Relaxed surfaces of EuO (Fm-3m)

Miller indices refer to the conventional cell with roughly a = 5.1 Å. A slab's termination, or an adsorbate's site, needn't be the most stable one. Unless it was free, the lattice is the bulk crystal's, which may come from another functional.

A (210) slab (10 Eu and 10 O atoms, net moment 70 μB), relaxed in r2SCAN:
20
Lattice="5.0474 0 0 -2.5237 5.6432 0 0 0 25.6177" pbc="T T F"
Eu 0 0.151 7.721
O 2.524 0.186 7.975
Eu 2.524 2.254 8.911
O 0 2.134 9.004
Eu 0 4.473 9.862
O 2.524 4.587 9.889
O 2.524 1.149 11.118
Eu 0 1.113 11.157
O 0 3.405 12.229
Eu 2.524 3.405 12.259
Eu 0 5.624 13.359
O 2.524 5.624 13.388
O 2.524 2.237 14.499
Eu 0 2.273 14.461
O 0 4.443 15.728
Eu 2.524 4.556 15.756
O 0 1.252 16.614
Eu 2.524 1.132 16.706
O 2.524 3.2 17.643
Eu 0 3.235 17.896
